Relaxed structures: Pmmn Ag3Sn(100) on Fm-3m Au(111)

1 cell of Ag3Sn(100) on 4 of Au(111), with [001] along [1-21]; the film is strained by −2.5% and −3.4% in the plane and +3.9% along its normal. The learned potential PET-MAD placed the film on the substrate, for up to three pairs of terminations. DFT then relaxed up to 6 Å on each side of the interface, with the rest of the substrate held and the rest of the film rigid, and the same atoms of each slab alone.

The strained slab of Pmmn Ag3Sn(100) alone (15 Ag and 5 Sn atoms), relaxed in r2SCAN+rVV10:
20
Lattice="0 5.0357 0 -5.8147 0 0 0 0 24" pbc="T T F"
Sn -4.397 0.821 6.916
Ag -1.49 0.814 7.015
Ag -2.95 3.351 7.047
Ag -0.03 3.351 7.048
Ag -2.96 0.021 9.502
Ag -0.017 0.021 9.502
Ag -4.396 2.546 9.517
Sn -1.489 2.552 9.523
Sn -4.394 0.843 11.998
Ag -1.484 0.825 11.999
Ag -2.936 3.381 11.999
Ag -0.041 3.375 11.998
Ag -2.97 0.017 14.496
Ag -0.004 0.017 14.501
Ag -4.394 2.519 14.49
Sn -1.49 2.548 14.463
Ag -2.946 3.359 16.922
Ag -0.031 3.358 16.925
Ag -1.49 0.821 16.963
Sn -4.396 0.823 17.168
